Relaxed surfaces of Sc3SnO (Cmcm)

Miller indices refer to the conventional cell with roughly a = 3.4 Å, b = 11.6 Å, c = 8.8 Å. A slab's termination, or an adsorbate's site, needn't be the most stable one. Unless it was free, the lattice is the bulk crystal's, which may come from another functional.

A (130) slab (10 O, 30 Sc and 10 Sn atoms), relaxed in r2SCAN+rVV10:
50
Lattice="7.7605 0 0 0 8.9042 0 0 0 26.417" pbc="T T F"
Sn 2.283 6.678 7.239
Sc 7.675 4.87 7.849
Sc 7.675 8.486 7.849
Sc 5.141 6.678 7.908
O 5.554 4.473 8.15
O 5.554 8.883 8.15
Sn 1.135 2.226 8.315
Sc 3.391 0.333 8.389
Sc 3.391 4.119 8.389
Sc 5.913 2.226 8.568
Sn 7.684 6.678 10.119
Sc 2.908 6.678 10.266
Sc 5.446 4.797 10.362
Sc 5.446 8.559 10.362
O 3.234 0.008 10.608
O 3.234 4.444 10.608
Sc 3.594 2.226 10.843
Sc 1.041 0.407 10.876
Sc 1.041 4.045 10.876
Sn 6.536 2.226 11.378
Sn 5.456 6.678 12.647
Sc 3.165 4.768 12.799
Sc 3.165 8.588 12.799
Sc 0.704 6.678 12.963
O 1.019 0 13.209
O 1.019 4.452 13.209
Sc 1.333 2.226 13.454
Sc 6.633 0.316 13.618
Sc 6.633 4.136 13.618
Sn 4.342 2.226 13.77
Sn 3.261 6.678 15.039
Sc 0.996 4.859 15.541
Sc 0.996 8.497 15.541
Sc 6.203 6.678 15.574
O 6.564 4.46 15.809
O 6.564 8.896 15.809
Sc 4.352 0.345 16.055
Sc 4.352 4.107 16.055
Sc 6.89 2.226 16.151
Sn 2.114 2.226 16.298
Sc 3.885 6.678 17.849
Sc 6.406 4.785 18.028
Sc 6.406 8.571 18.028
Sn 0.902 6.678 18.102
O 4.243 0.021 18.267
O 4.243 4.431 18.267
Sc 4.657 2.226 18.509
Sc 2.123 0.418 18.568
Sc 2.123 4.034 18.568
Sn 7.514 2.226 19.178

A (011) slab (6 O, 18 Sc and 6 Sn atoms), relaxed in r2SCAN+rVV10:
30
Lattice="3.4098 0 0 0 14.6814 0 0 0 24.998" pbc="T T F"
Sc 0 13.55 7.55
Sc 1.705 11.071 7.817
Sc 0 3.263 8.564
Sn 1.705 0.915 8.855
O 1.705 4.554 8.947
Sn 1.705 8.341 8.881
O 0 11.951 9.016
Sc 0 5.985 9.49
Sc 1.705 12.891 10.122
Sc 0 10.277 10.487
Sc 1.705 3.657 11.049
Sc 0 1.021 11.321
Sc 1.705 7.947 11.87
O 1.705 1.94 12.499
Sn 0 5.603 12.464
O 0 9.281 12.499
Sn 0 12.959 12.534
Sc 1.705 10.615 13.128
Sc 0 2.86 13.677
Sc 1.705 0.224 13.949
Sc 0 8.285 14.511
Sc 1.705 5.671 14.876
Sc 0 12.577 15.508
O 0 6.611 15.982
Sn 1.705 2.965 16.143
Sn 1.705 10.221 16.117
O 1.705 14.008 16.051
Sc 0 0.618 16.434
Sc 1.705 7.491 17.181
Sc 0 5.012 17.448

A (132) slab (10 O, 30 Sc and 10 Sn atoms), relaxed in r2SCAN+rVV10:
50
Lattice="7.7605 0 0 -3.2659 10.2757 0 0 0 25.5198" pbc="T T F"
Sn 3.439 1.729 7.571
Sc 0.499 1.919 7.719
Sc 4.066 8.932 7.864
Sc 2.304 4.397 8.326
O 0.114 3.892 8.392
Sc 5.609 3.452 8.497
Sn 4.708 6.256 8.598
O 2.213 9.039 8.608
Sc 0.103 9.126 8.736
Sc -0.26 5.857 9.275
Sc 5.786 0.635 9.574
Sn 1.01 0.257 9.987
Sc 2.288 7.478 10.019
Sc -0.078 3.026 10.504
O 0.048 7.741 10.487
Sc 3.276 2.108 10.58
O 5.483 2.625 10.559
Sc -2.153 7.812 11.008
Sn 2.176 4.801 11.178
Sc 5.137 4.72 11.313
Sc 0.332 9.51 11.874
Sn 3.313 9.378 12.1
Sc -0.083 6.283 12.325
Sc 5.421 1.796 12.597
O 3.266 1.298 12.76
O 5.513 6.436 12.76
Sc 1.111 0.799 12.923
Sc 3.349 6.588 13.195
Sn -0.047 3.493 13.419
Sc 2.934 3.362 13.646
Sc -1.871 8.152 14.207
Sn 1.089 8.071 14.341
Sc 5.418 5.059 14.512
Sc 3.256 0.488 14.94
O 3.218 5.131 15.033
Sc 3.344 9.846 15.015
O -2.218 10.247 14.96
Sn 5.521 2.339 15.533
Sc 0.978 5.393 15.501
Sc 0.746 1.961 15.946
Sc 3.526 7.014 16.245
Sc 3.163 3.745 16.784
O 1.053 3.833 16.912
Sn -1.442 6.616 16.922
Sc -2.343 9.42 17.023
O 3.152 8.979 17.128
Sc 0.962 8.474 17.194
Sc -0.8 3.94 17.656
Sc 6.033 0.677 17.801
Sn 3.093 0.866 17.949

A (113) slab (20 O, 60 Sc and 20 Sn atoms), relaxed in r2SCAN+rVV10:
100
Lattice="6.0804 0 0 -0.3439 26.5103 0 0 0 25.8934" pbc="T T F"
Sc 1.502 9.392 7.97
Sc 4.262 22.623 8.048
O 5.738 26.227 7.956
Sc 2.62 6.251 8.086
Sc 5.409 19.509 8.094
Sn 3.342 2.31 8.289
Sn 4.64 8.633 8.272
Sn 1.339 21.854 8.264
Sn 0.101 15.396 8.397
Sc 0.99 12.479 8.492
Sc 3.785 11.387 8.609
Sc 0.635 24.659 8.65
Sc 3.894 25.895 8.587
O 0.964 5.386 8.883
O 3.777 18.608 8.902
Sc 0.518 1.348 9.037
Sc 5.234 4.338 9.153
Sc 3.251 14.616 9.162
Sc 1.968 17.562 9.193
O 4.811 24.127 9.649
O 1.909 10.802 9.653
Sc 0.486 7.083 10.088
Sc 3.315 20.337 10.11
Sc 1.961 4.083 10.198
Sc 4.792 17.326 10.22
O 0.084 3.017 10.634
Sc 0.035 10.126 10.628
Sc 2.803 9.059 10.716
Sn 5.192 12.973 10.723
O 2.903 16.275 10.723
Sc 5.639 22.312 10.745
Sc 2.905 23.386 10.661
Sn 3.824 6.292 10.785
Sn 0.573 19.548 10.793
Sn 1.947 26.196 10.789
Sc 4.283 1.857 11.199
Sc 2.314 12.257 11.326
Sc 1.045 15.124 11.321
Sc 5.15 25.457 11.484
O 0.944 8.415 11.824
O 3.784 21.654 11.858
Sc 0.878 1.704 12.339
Sc 5.69 4.535 12.388
Sc 3.738 14.945 12.382
Sc 2.451 17.803 12.399
O 5.124 0.566 12.947
Sc 1.857 6.686 12.931
Sc 5.21 7.72 12.948
Sn 4.218 10.538 12.866
O 1.912 13.821 12.947
Sc 4.695 19.923 12.945
Sn 0.984 23.762 12.928
Sn 2.84 3.881 12.966
Sn 5.686 17.105 13.027
Sc 1.967 20.957 12.962
Sc 1.374 9.84 13.494
Sc 0.086 12.697 13.512
Sc 4.214 23.107 13.506
Sc 2.947 25.938 13.555
O 0.041 5.989 14.035
O 2.88 19.228 14.069
Sc 4.755 2.186 14.409
Sc 2.779 12.519 14.572
Sc 1.511 15.386 14.567
Sc 5.622 25.785 14.694
Sn 1.877 1.447 15.104
Sc 4.265 5.331 15.148
Sn 3.251 8.095 15.1
Sn 0.001 21.351 15.108
Sc 0.919 4.257 15.232
O 0.921 11.368 15.17
Sn 4.713 14.669 15.17
Sc 1.022 18.584 15.177
Sc 3.79 17.517 15.265
O 3.741 24.625 15.259
Sc 5.112 10.317 15.674
Sc 1.863 23.56 15.695
Sc 0.509 7.306 15.784
Sc 3.339 20.56 15.805
O 5.094 3.515 16.244
O 1.915 16.841 16.24
Sc 1.856 10.081 16.701
Sc 0.573 13.027 16.731
Sc 4.671 23.305 16.74
Sc 3.306 26.295 16.857
O 0.047 9.035 16.992
O 2.86 22.257 17.01
Sc 3.189 2.984 17.243
Sc 6.011 1.748 17.307
Sc 0.039 16.256 17.284
Sc 2.835 15.164 17.401
Sn 3.723 12.246 17.496
Sn 2.485 5.789 17.63
Sn 5.265 19.01 17.622
Sn 0.482 25.333 17.604
Sc 5.642 5.02 17.845
Sc 4.496 8.133 17.8
Sc 1.204 21.391 17.807
O 4.167 1.416 17.937
Sc 2.322 18.251 17.923

A (131) slab (20 O, 60 Sc and 20 Sn atoms), relaxed in r2SCAN+rVV10:
100
Lattice="9.5348 0 0 -3.6582 15.0837 0 0 0 27.2214" pbc="T T F"
O 0.229 0.459 7.909
Sc -0.488 2.282 7.929
Sc 7.09 9.883 7.92
Sn 5.793 4.582 8.414
Sn 0.991 4.734 8.429
Sn 3.93 12.08 8.4
Sn -0.859 12.269 8.423
Sc 2.118 0.122 8.474
Sc 3.384 6.465 8.547
Sc 0.367 7.646 8.541
Sc 1.517 14.027 8.546
O 4.157 0.944 8.747
O 2.334 8.472 8.756
Sc 3.294 3.016 8.943
Sc 1.452 10.55 8.948
Sc 6.15 1.807 9.159
Sc 4.304 9.34 9.17
Sc 4.845 14.762 9.304
Sc 6.663 7.298 9.451
O 8.316 2.032 9.902
O 6.432 9.585 9.923
Sc 8.051 4.252 10.297
Sc 6.214 11.788 10.3
Sc -0.978 9.716 10.669
Sc 0.862 2.272 10.797
Sc 3.819 1.012 10.988
Sc 1.997 8.557 11.01
O 2.954 3.057 11.146
O 1.109 10.608 11.144
Sn -0.395 6.822 11.189
Sn 4.392 6.822 11.222
Sn -2.252 14.388 11.169
Sn 2.563 14.373 11.214
Sc 2.006 5.086 11.307
Sc 0.162 12.625 11.295
Sc 5.048 3.913 11.4
Sc 3.209 11.458 11.4
Sc 7.394 1.89 11.957
Sc 5.545 9.427 11.975
O 7.107 4.055 12.362
O 5.275 11.595 12.354
Sc 6.79 6.212 12.824
Sc 4.957 13.755 12.835
Sc -0.33 4.202 13.221
Sc -2.184 11.744 13.243
Sc 2.657 3.053 13.347
Sc 0.809 10.582 13.324
Sn 0.27 1.282 13.55
Sn -1.551 8.815 13.513
O 1.731 5.055 13.637
O -0.123 12.571 13.585
Sn 4.997 1.26 13.671
Sn 3.159 8.81 13.709
Sc 0.8 7.043 13.898
Sc -1.048 14.573 13.874
Sc 3.792 5.882 13.979
Sc 1.938 13.423 14
Sc 6.186 3.871 14.386
Sc 4.353 11.414 14.397
O 5.868 6.031 14.867
O 4.036 13.57 14.859
Sc 5.598 8.198 15.247
Sc 7.407 0.652 15.264
Sc 7.935 6.167 15.822
Sc 6.095 13.713 15.821
Sc 1.447 5 15.926
Sc -0.398 12.54 15.914
Sn 8.581 3.252 16.007
Sn 2.004 10.803 16.032
Sn 6.751 10.803 16
Sn 3.86 3.238 16.052
O 0.499 7.017 16.078
O -1.345 14.568 16.075
Sc 1.448 1.53 16.234
Sc -0.388 9.069 16.212
Sc 4.405 0.27 16.425
Sc 2.587 7.91 16.552
Sc 4.93 5.838 16.921
Sc 3.092 13.373 16.924
O 6.486 0.509 17.319
O 4.712 8.041 17.298
Sc 4.48 10.327 17.771
Sc 6.299 2.863 17.917
Sc 8.651 0.735 18.063
Sc 6.839 8.285 18.052
Sc 0.156 7.076 18.274
Sc -1.686 14.609 18.278
O 1.11 1.598 18.475
O -0.726 9.153 18.466
Sc 3.149 2.42 18.748
Sc 0.092 3.598 18.676
Sc 1.242 9.979 18.68
Sc -1.776 11.16 18.675
Sn 2.468 5.356 18.798
Sn 7.213 5.545 18.821
Sn 0.618 12.891 18.793
Sn 5.351 13.044 18.808
Sc 5.755 0.26 19.292
O 5.038 2.083 19.312
Sc 4.054 7.742 19.301

A (111) slab (16 O, 48 Sc and 16 Sn atoms), relaxed in r2SCAN+rVV10:
80
Lattice="9.5348 0 0 -1.2194 12.0995 0 0 0 27.1882" pbc="T T F"
O 4.296 0.663 7.935
Sc 8.1 5.155 7.93
Sc 7.484 11.22 7.901
Sc 6.235 0.972 8.172
Sc 5.64 6.994 8.225
Sc 3.28 2.229 8.551
Sn 5.683 3.899 8.644
Sc 2.615 8.244 8.587
Sn 5.129 9.858 8.625
Sn 0.898 3.767 8.71
Sn 0.296 9.896 8.772
O 8.299 0.741 9.082
O 7.715 6.783 9.121
Sc 2.685 11.515 9.482
Sc 3.23 5.503 9.58
Sc 0.811 0.654 9.964
Sc 0.239 6.659 9.953
Sc 8.026 2.663 10.208
Sc 7.451 8.693 10.207
O 2.994 1.254 10.469
O 2.339 7.326 10.542
Sc 6.728 5.836 10.835
Sc 6.089 11.894 10.804
Sc 4.464 7.991 11.063
Sc 5.072 1.961 11.179
Sc 1.992 3.054 11.478
Sc 1.378 9.095 11.515
O 7.11 1.668 12.068
Sn -0.358 4.715 12.077
Sn 4.383 4.66 12.142
O 6.502 7.724 12.051
Sn 3.769 10.707 12.138
Sn -0.965 10.764 12.069
Sc 2.655 0.378 12.506
Sc 2.04 6.423 12.539
Sc 9.208 1.49 12.87
Sc 8.587 7.554 12.924
Sc 6.808 3.48 13.344
Sc 6.198 9.529 13.326
O 1.715 2.094 13.594
O 1.113 8.146 13.595
Sc 5.554 6.76 13.845
Sc 6.165 0.711 13.863
Sc 3.776 2.686 14.264
Sc 3.155 8.749 14.319
Sc 0.788 3.817 14.649
Sc 0.173 9.862 14.682
Sn 7.979 5.58 15.046
O 5.86 2.516 15.137
Sn 3.186 5.525 15.111
O 5.253 8.571 15.12
Sn 2.573 11.576 15.119
Sn 7.374 11.632 15.051
Sc 1.45 1.145 15.674
Sc 0.836 7.186 15.71
Sc 7.291 8.279 16.009
Sc 7.899 2.249 16.125
Sc 5.635 4.404 16.353
Sc 5.054 10.446 16.384
O 0.489 2.914 16.646
O -0.166 8.985 16.719
Sc 4.911 1.547 16.982
Sc 4.337 7.577 16.98
Sc 2.589 3.581 17.235
Sc 2.017 9.586 17.224
Sc -0.402 4.737 17.608
Sc -1.077 10.825 17.707
O 4.647 3.457 18.067
O 4.064 9.499 18.107
Sn 2.532 0.343 18.416
Sn 6.68 6.341 18.545
Sn 1.93 6.473 18.479
Sn 7.234 0.382 18.563
Sc 0.213 1.996 18.601
Sc -0.452 8.011 18.637
Sc 6.723 3.246 18.963
Sc 6.128 9.268 19.016
Sc 4.263 5.085 19.258
O 8.067 9.577 19.253
Sc 3.659 11.12 19.287

A (043) slab (20 O, 60 Sc and 20 Sn atoms), relaxed in r2SCAN+rVV10:
100
Lattice="3.4098 0 0 0 49.9489 0 0 0 25.3045" pbc="T T F"
Sn 0 25.412 7.823
O 0 46.533 7.802
Sn 1.705 0.399 7.881
Sc 0 2.735 7.909
Sc 1.705 27.756 7.859
Sc 1.705 10.618 8.27
Sc 0 13.122 8.345
Sc 0 35.619 8.288
Sc 1.705 38.121 8.381
Sc 1.705 47.418 8.447
O 1.705 3.992 8.491
Sc 0 22.538 8.533
O 0 29.003 8.455
Sc 1.705 19.812 8.757
Sc 0 44.811 8.813
Sn 1.705 7.755 8.942
Sn 0 32.753 8.94
Sc 0 5.325 9.211
Sc 1.705 30.323 9.19
O 0 11.322 9.579
O 1.705 36.316 9.607
Sc 0 17.394 9.79
Sn 1.705 14.974 9.919
Sc 1.705 42.351 9.899
Sn 0 39.946 9.978
Sc 1.705 25.144 10.283
Sc 0 0.192 10.351
Sc 1.705 2.794 10.436
Sc 0 27.772 10.385
O 1.705 18.617 10.624
O 0 43.577 10.67
Sc 0 9.457 10.798
Sc 1.705 12.104 10.803
Sc 1.705 34.438 10.808
Sc 0 37.081 10.836
Sn 1.705 22.245 10.96
Sn 0 47.262 11.049
Sc 0 19.853 11.378
Sc 1.705 44.855 11.411
O 0 25.87 11.593
O 1.705 0.894 11.652
Sc 1.705 6.951 11.845
Sc 0 31.926 11.838
Sn 0 4.542 12.1
Sn 1.705 29.509 12.068
Sc 0 14.708 12.352
Sc 1.705 17.34 12.431
Sc 1.705 39.704 12.413
Sc 0 42.357 12.541
O 0 8.184 12.652
O 1.705 33.158 12.652
Sc 0 23.959 12.763
Sc 1.705 26.613 12.891
Sc 1.705 48.976 12.873
Sc 0 1.66 12.953
Sn 0 11.825 13.204
Sn 1.705 36.807 13.237
Sc 1.705 9.416 13.46
Sc 0 34.39 13.467
O 1.705 15.474 13.653
O 0 40.447 13.712
Sc 1.705 21.461 13.894
Sc 0 46.464 13.927
Sn 0 19.055 14.256
Sn 1.705 44.071 14.344
Sc 1.705 4.264 14.502
Sc 0 6.911 14.506
Sc 0 29.236 14.469
Sc 1.705 31.879 14.497
O 0 22.74 14.634
O 1.705 47.7 14.681
Sc 1.705 13.574 14.869
Sc 0 38.545 14.92
Sc 0 16.176 14.953
Sc 1.705 41.172 15.021
Sn 0 26.371 15.326
Sn 1.705 1.393 15.386
Sc 1.705 23.966 15.406
Sc 0 48.923 15.515
O 0 5.045 15.725
O 1.705 30.001 15.697
Sc 0 11.042 16.093
Sc 1.705 35.993 16.115
Sn 1.705 8.613 16.363
Sn 0 33.563 16.365
Sc 0 21.506 16.491
Sc 1.705 46.505 16.547
O 1.705 12.375 16.813
O 0 37.314 16.849
Sc 0 43.778 16.771
Sc 1.705 18.899 16.858
Sc 1.705 28.196 16.924
Sc 0 3.246 16.96
Sc 1.705 5.75 17.034
Sc 0 30.698 17.017
Sc 0 13.633 17.396
Sn 1.705 15.969 17.423
Sc 1.705 38.561 17.446
O 0 19.784 17.503
Sn 0 40.904 17.482

A (021) slab (12 O, 36 Sc and 12 Sn atoms), relaxed in r2SCAN+rVV10:
60
Lattice="3.4098 0 0 0 21.2932 0 0 0 29.544" pbc="T T F"
O 0 17.333 7.743
Sc 0 15.432 8.342
Sc 1.705 4.726 8.379
Sn 0 10.414 8.569
Sc 1.705 18.067 8.555
Sn 1.705 21.063 8.601
Sc 0 7.445 8.718
Sc 0 2.136 8.915
Sc 1.705 12.786 8.886
O 0 13.844 9.905
O 1.705 3.19 9.969
Sc 0 4.251 10.948
Sc 1.705 9.635 10.89
Sc 1.705 14.932 10.886
Sc 0 20.309 10.928
Sn 1.705 6.666 11.045
Sn 0 17.346 11.083
Sc 1.705 1.564 11.499
Sc 0 12.213 11.451
O 0 10.105 12.307
O 1.705 20.744 12.345
Sc 0 8.006 13.156
Sc 1.705 18.671 13.202
Sn 1.705 13.573 13.52
Sn 0 2.919 13.574
Sc 1.705 10.61 13.671
Sc 0 21.259 13.719
Sc 1.705 5.337 13.779
Sc 0 15.99 13.763
O 0 6.399 14.772
O 1.705 17.046 14.772
Sc 1.705 7.462 15.765
Sc 0 12.833 15.825
Sc 0 18.101 15.781
Sc 1.705 2.189 15.873
Sn 0 9.879 15.97
Sn 1.705 20.518 16.024
Sc 1.705 15.42 16.342
Sc 0 4.792 16.388
O 0 2.693 17.237
O 1.705 13.347 17.199
Sc 1.705 11.235 18.045
Sc 0 0.585 18.093
Sn 1.705 6.133 18.499
Sn 0 16.745 18.461
Sc 0 8.547 18.596
Sc 0 13.782 18.616
Sc 1.705 3.163 18.654
Sc 1.705 19.16 18.658
O 1.705 9.608 19.575
O 0 20.247 19.639
Sc 0 10.662 20.629
Sc 1.705 0.012 20.658
Sc 0 5.353 20.826
Sn 1.705 13.028 20.943
Sn 0 2.385 20.975
Sc 1.705 16.025 20.989
Sc 1.705 8.073 21.165
Sc 0 18.66 21.202
O 0 16.759 21.801

A (111) slab (8 O, 24 Sc and 8 Sn atoms), relaxed in r2SCAN+rVV10 with the first 16 atoms held:
40
Lattice="6.0804 0 0 0.9561 9.4867 0 0 0 26.9317" pbc="T T F"
Sc 4.712 5.18 11.177
Sc 3.282 2.303 11.567
Sn 1.35 0.115 12.053
Sn 1.862 4.855 12.063
O 5.124 7.228 12.058
Sc 6.01 2.667 12.55
Sc 5.537 9.276 12.939
Sc 3.282 7.121 13.338
O 4.168 1.92 13.594
Sc 6.01 6.207 13.851
Sc 3.756 4.051 14.249
Sc 2.326 1.174 14.639
Sn 0.906 3.726 15.135
O 4.168 6.099 15.13
Sn 1.35 8.472 15.126
Sc 5.054 1.538 15.622
O 5.867 4.328 7.915
Sc 1.784 8.568 7.939
Sc 5.767 6.29 8.175
Sc 4.213 3.483 8.551
Sn 2.841 6.072 8.682
Sn 2.424 1.267 8.771
O 6.18 8.34 9.087
Sc 0.985 3.772 9.446
Sc 5.512 0.882 9.966
Sc 4.258 8.254 10.225
O 5.156 3.08 10.479
Sc 0.938 7.281 10.807
Sc 4.628 8.093 16.113
Sc 2.277 6.045 16.372
O 3.22 0.787 16.652
Sc 5.055 5.084 16.969
Sc 2.828 2.942 17.244
Sc 1.33 0.069 17.639
O 3.124 4.982 18.078
Sn 5.955 2.584 18.366
Sc 4.138 0.408 18.591
Sn 6.503 7.275 18.61
Sc 3.554 7.017 18.983
Sc 1.48 4.74 19.277

A (023) slab (16 O, 48 Sc and 16 Sn atoms), relaxed in r2SCAN+rVV10:
80
Lattice="3.4098 0 0 0 39.287 0 0 0 25.4825" pbc="T T F"
Sn 1.705 33.633 7.924
O 0 37.535 7.862
Sn 0 14.144 8.135
Sc 0 18.891 8.214
Sc 0 24.022 8.312
Sc 1.705 38.431 8.403
Sc 1.705 4.537 8.539
Sc 0 28.559 8.53
Sc 1.705 9.053 8.745
O 1.705 29.882 8.669
O 0 10.373 8.886
Sc 0 31.439 8.92
Sc 1.705 21.571 9.045
Sc 0 35.871 9.017
Sc 1.705 11.93 9.141
Sn 1.705 26.282 9.204
Sc 0 2.119 9.264
Sc 1.705 16.284 9.323
Sn 0 6.781 9.445
O 0 22.757 10.035
O 1.705 3.216 10.264
Sn 1.705 19.131 10.668
Sc 1.705 29.41 10.901
Sc 1.705 33.807 10.881
Sn 0 38.971 10.911
Sc 1.705 23.855 10.955
Sc 0 9.864 11.12
Sc 0 14.223 11.137
Sc 0 4.35 11.185
O 0 35.231 11.261
O 1.705 15.623 11.506
Sc 0 26.869 11.617
Sc 1.705 36.654 11.616
Sc 0 21.357 11.789
Sc 1.705 7.325 11.857
Sc 0 17.036 11.852
Sn 0 31.594 11.931
Sc 1.705 1.863 12.057
Sn 1.705 12.026 12.171
O 1.705 27.975 12.624
O 0 8.442 12.859
Sn 0 24.391 13.312
Sc 0 34.554 13.426
Sn 1.705 4.823 13.551
Sc 1.705 19.381 13.63
Sc 0 29.092 13.626
Sc 1.705 15.06 13.693
Sc 1.705 9.548 13.866
Sc 0 39.05 13.867
O 0 20.794 13.976
O 1.705 1.186 14.221
Sc 1.705 22.195 14.345
Sc 1.705 32.067 14.297
Sc 1.705 26.553 14.363
Sc 0 12.562 14.528
Sc 0 2.61 14.601
Sc 0 7.007 14.582
Sn 1.705 36.733 14.571
Sn 0 17.287 14.815
O 0 33.201 15.219
O 1.705 13.66 15.447
Sn 1.705 29.636 16.037
Sc 0 20.134 16.16
Sc 1.705 34.298 16.218
Sn 0 10.135 16.278
Sc 0 24.487 16.341
Sc 0 14.846 16.437
Sc 1.705 0.546 16.466
Sc 1.705 4.978 16.563
O 1.705 26.044 16.596
Sc 0 27.364 16.738
O 0 6.535 16.813
Sc 0 31.88 16.943
Sc 1.705 7.858 16.953
Sc 0 37.273 17.08
Sc 1.705 12.395 17.171
Sc 1.705 17.526 17.269
Sn 1.705 22.273 17.347
Sn 0 2.784 17.558
O 1.705 38.169 17.621

A (001) slab (4 O, 12 Sc and 4 Sn atoms), relaxed in r2SCAN+rVV10 with the first 10 atoms held:
20
Lattice="3.4098 0 0 1.7049 5.8365 0 0 0 30.8229" pbc="T T F"
Sc 1.705 1.421 11.902
O 0 0 12.243
Sc 3.41 4.416 12.583
Sc 3.41 0.43 14.469
Sn 1.705 2.901 14.469
Sc 3.41 4.416 16.354
O 0 0 16.695
Sc 1.705 1.421 17.035
Sn 3.41 2.936 18.921
Sc 1.705 5.407 18.921
Sc 3.41 4.398 7.502
O 1.705 5.811 7.721
Sc 1.705 1.45 8.038
Sn 3.41 2.92 10.01
Sc 1.705 5.411 10
Sc 1.705 1.408 20.838
O 1.705 5.83 21.113
Sc 3.41 4.372 21.516
Sc 3.41 0.421 23.287
Sn 1.705 2.944 23.53

A (110) slab (8 O, 24 Sc and 8 Sn atoms), relaxed in r2SCAN+rVV10:
40
Lattice="6.0804 0 0 0 8.9042 0 0 0 27.1952" pbc="T T F"
Sc 0.72 4.822 7.551
Sc 0.72 8.534 7.551
Sn 2.183 2.226 7.784
Sc 4.728 6.678 8.655
O 5.2 4.485 8.788
O 5.2 8.872 8.788
Sc 5.415 2.226 8.882
Sn 1.919 6.678 9.371
Sc 3.289 0.341 9.888
Sc 3.289 4.111 9.888
Sc 6.028 4.843 10.789
Sc 6.028 8.514 10.789
Sn 1.355 2.226 11.097
Sc 3.716 6.678 11.794
Sc 4.589 2.226 12.001
O 4.156 4.46 11.976
O 4.156 8.896 11.976
Sn 0.913 6.678 12.887
Sc 2.334 0.337 13.179
Sc 2.334 4.115 13.179
Sc 5.046 4.789 14.017
Sc 5.046 8.567 14.017
Sn 0.387 2.226 14.308
O 3.224 0.008 15.219
O 3.224 4.444 15.219
Sc 2.792 6.678 15.194
Sc 3.664 2.226 15.401
Sn 6.025 6.678 16.098
Sc 1.352 0.391 16.406
Sc 1.352 4.062 16.406
Sc 4.092 4.793 17.308
Sc 4.092 8.563 17.308
Sn 5.462 2.226 17.825
Sc 1.965 6.678 18.313
O 2.18 0.033 18.408
O 2.18 4.42 18.408
Sc 2.652 2.226 18.54
Sn 5.197 6.678 19.412
Sc 0.58 0.37 19.644
Sc 0.58 4.082 19.644
